Relaxed point defects in Al2O3 (Pbcn)

Each is one defect in a periodic cell, named by the atoms that it adds and removes. Nearby atoms may have rearranged, and its site needn't be the most stable one. Unless it was free, the lattice is the bulk crystal's, which may come from another functional.

Fe in place of one Al atom (Al31FeO48, charge -2, atomic moments summing to 2.9 μB), relaxed in HSE06:
80
Lattice="0 9.5964 0 -7.0183 4.7982 -4.9391 -7.0183 4.7982 4.9391" pbc="T T T"
O -7.022 9.36 -3.694
O -7.139 14.041 -3.605
O -4.599 4.259 -2.983
O -4.588 9.095 -2.988
O -5.936 11.468 -2.969
O -5.934 6.726 -2.754
Al -7.712 5.983 -2.698
Al -9.735 8.384 -2.643
Al -7.772 10.78 -2.632
Al -9.733 13.184 -2.636
Al -4.314 6.003 -2.349
Al -6.247 8.422 -2.282
Al -4.266 10.807 -2.323
Al -6.263 13.19 -2.308
O -9.376 10.102 -2.026
O -9.446 14.904 -1.977
O -8.095 7.714 -1.937
O -8.115 12.463 -1.917
O -10.523 12.237 -1.258
O -3.518 2.638 -1.245
O -7.038 5.019 -1.218
O -10.507 7.434 -1.25
O -3.531 7.435 -1.241
O -6.998 9.834 -1.225
O -11.38 9.99 -0.65
O -12.925 12.742 -0.571
O -4.602 5.306 -0.512
O -4.596 10.113 -0.513
O -5.934 12.496 -0.507
O -11.59 14.945 -0.51
O -12.951 17.284 -0.503
O -5.942 7.735 -0.417
Al -2.744 6.007 -0.169
Al -9.755 10.772 -0.194
Al -7.799 13.2 -0.162
Al -9.744 15.61 -0.173
Al -0.719 3.558 -0.145
Al -7.771 8.393 -0.135
Al -0.739 8.44 -0.145
Al -2.752 10.816 -0.141
Al -4.277 3.594 0.15
Al -11.31 8.386 0.133
Al -11.305 13.194 0.118
Al -13.282 15.577 0.137
Al -6.26 5.978 0.152
Al -4.271 8.389 0.159
Fe -13.099 10.839 0.157
Al -6.248 10.787 0.164
O -2.432 4.289 0.479
O -8.096 6.672 0.518
O -1.09 6.695 0.504
O -9.394 9.064 0.53
O -2.464 9.078 0.481
O -8.106 11.468 0.496
O -9.454 13.881 0.494
O -1.205 1.934 0.556
O -3.517 6.952 1.229
O -7.014 9.371 1.248
O -10.546 11.751 1.203
O -3.565 11.76 1.226
O -7.014 14.136 1.205
O -10.524 16.552 1.223
O -4.591 4.281 1.925
O -5.946 6.674 1.982
O -4.586 9.099 1.955
O -5.947 11.484 1.963
Al -9.759 8.379 2.307
Al -7.822 10.783 2.304
Al -9.777 13.175 2.306
Al -7.757 5.973 2.358
Al -4.288 5.993 2.63
Al -6.241 8.429 2.626
Al -4.269 10.814 2.627
Al -6.266 13.2 2.61
O -8.145 12.469 2.938
O -8.101 7.711 2.972
O -9.485 10.105 2.953
O -9.466 14.912 2.965
O -7.065 4.915 3.636
O -7.071 9.894 3.697

Fe in place of one Al atom (Al31FeO48, charge +3, atomic moments summing to 2 μB), loosely relaxed in HSE06:
80
Lattice="0 9.5964 0 -7.0183 4.7982 -4.9391 -7.0183 4.7982 4.9391" pbc="T T T"
O -6.997 9.385 -3.726
O -7.017 14.175 -3.713
O -4.585 4.302 -2.966
O -5.957 6.672 -2.971
O -4.573 9.063 -2.969
O -5.712 11.533 -3.049
Al -7.936 10.727 -2.66
Al -9.798 8.37 -2.603
Al -9.758 13.175 -2.635
Al -7.82 6.002 -2.549
Al -4.239 6.008 -2.307
Al -6.245 8.455 -2.319
Al -4.2 10.736 -2.251
Al -6.196 13.227 -2.263
O -8.114 7.734 -1.974
O -8.04 12.485 -2.032
O -9.448 14.89 -1.966
O -9.506 10.091 -1.924
O -7.004 9.889 -1.307
O -3.479 2.627 -1.228
O -7.021 5.034 -1.223
O -10.55 7.416 -1.225
O -3.495 7.433 -1.231
O -10.524 12.221 -1.232
O -4.578 5.305 -0.509
O -5.958 7.698 -0.531
O -11.718 10.13 -0.491
O -4.577 10.096 -0.5
O -12.965 12.461 -0.462
O -5.923 12.513 -0.51
O -11.606 14.871 -0.52
O -12.975 17.321 -0.518
Al -0.801 3.665 -0.181
Al -2.746 6.006 -0.159
Al -7.826 8.396 -0.177
Al -0.787 8.354 -0.158
Al -9.789 15.568 -0.187
Al -9.721 10.833 -0.135
Al -2.753 10.771 -0.149
Al -7.774 13.215 -0.136
Al -4.26 3.581 0.148
Al -4.282 8.369 0.146
Al -6.254 10.786 0.122
Al -13.248 15.562 0.107
Al -6.215 5.976 0.153
Al -11.317 8.385 0.156
Fe -13.316 10.802 0.185
Al -11.236 13.182 0.177
O -1.054 1.899 0.525
O -2.422 4.29 0.527
O -8.184 6.698 0.509
O -1.058 6.654 0.499
O -9.502 9.084 0.501
O -2.399 9.075 0.511
O -8.09 11.496 0.493
O -9.439 13.87 0.509
O -3.495 6.949 1.233
O -7.048 9.363 1.179
O -10.525 11.743 1.236
O -3.465 11.745 1.237
O -10.609 16.53 1.235
O -7.015 14.177 1.264
O -4.594 9.065 1.942
O -5.923 11.459 1.941
O -4.592 4.278 1.976
O -5.953 6.694 1.957
Al -7.813 6.027 2.269
Al -9.765 8.426 2.344
Al -7.771 10.788 2.297
Al -9.736 13.167 2.322
Al -6.271 8.426 2.533
Al -4.291 6.024 2.596
Al -4.282 10.781 2.604
Al -6.222 13.16 2.59
O -8.097 7.726 2.974
O -9.418 10.12 2.988
O -8.07 12.524 2.975
O -9.423 14.901 2.974
O -6.984 9.802 3.673
O -7.056 5.085 3.75

Fe in place of one Al atom (Al31FeO48, charge -3, atomic moments summing to 2.2 μB), loosely relaxed in HSE06:
80
Lattice="0 9.5964 0 -7.0183 4.7982 -4.9391 -7.0183 4.7982 4.9391" pbc="T T T"
O -7.039 9.393 -3.671
O -7.111 14.061 -3.627
O -4.599 4.256 -2.957
O -4.586 9.096 -2.962
O -5.925 11.477 -2.958
Al -7.663 5.999 -2.759
O -5.917 6.725 -2.828
Al -9.754 8.426 -2.595
Al -7.766 10.783 -2.604
Al -9.743 13.167 -2.605
Al -4.312 6.005 -2.349
Al -6.251 8.413 -2.293
Al -4.263 10.805 -2.301
Al -6.265 13.204 -2.31
O -8.087 7.717 -1.966
O -9.327 10.099 -1.974
O -9.44 14.895 -1.972
O -8.086 12.477 -1.916
O -3.518 2.642 -1.223
O -7.032 5.025 -1.242
O -10.494 7.42 -1.229
O -3.527 7.44 -1.204
O -6.968 9.848 -1.213
O -10.457 12.258 -1.188
O -4.611 5.314 -0.5
O -5.942 7.752 -0.493
O -11.263 9.903 -0.523
O -4.583 10.116 -0.482
O -5.925 12.501 -0.497
O -12.951 12.859 -0.485
O -11.576 14.953 -0.489
O -12.947 17.27 -0.482
Fe -13.022 10.896 -0.304
Al -9.723 10.753 -0.175
Al -7.798 13.202 -0.158
Al -9.737 15.596 -0.172
Al -0.742 3.584 -0.124
Al -2.777 6.017 -0.12
Al -7.75 8.391 -0.134
Al -0.754 8.426 -0.112
Al -2.747 10.814 -0.125
Al -6.291 5.993 0.107
Al -13.282 15.567 0.147
Al -4.28 3.605 0.177
Al -11.3 8.322 0.18
Al -4.29 8.38 0.192
Al -6.237 10.792 0.183
Al -11.292 13.175 0.154
O -1.187 1.928 0.519
O -2.441 4.297 0.506
O -8.129 6.663 0.467
O -1.115 6.708 0.532
O -2.471 9.07 0.514
O -8.085 11.469 0.497
O -9.442 13.888 0.527
O -9.319 9.046 0.595
O -10.505 11.757 1.248
O -3.551 11.769 1.246
O -7.009 14.135 1.2
O -10.524 16.546 1.245
O -3.559 6.944 1.29
O -6.977 9.378 1.253
O -6.059 6.763 1.769
O -4.599 4.285 1.966
O -4.593 9.089 1.99
O -5.929 11.487 1.974
Al -9.759 8.392 2.33
Al -7.838 10.77 2.301
Al -9.766 13.178 2.334
Al -7.73 5.996 2.368
Al -4.251 10.805 2.641
Al -6.279 13.187 2.614
Al -6.253 8.414 2.652
Al -4.491 6.034 2.755
O -8.16 12.437 2.93
O -8.112 7.741 2.978
O -9.497 10.107 2.989
O -9.474 14.923 2.98
O -7.154 14.431 3.626
O -7.09 9.923 3.706
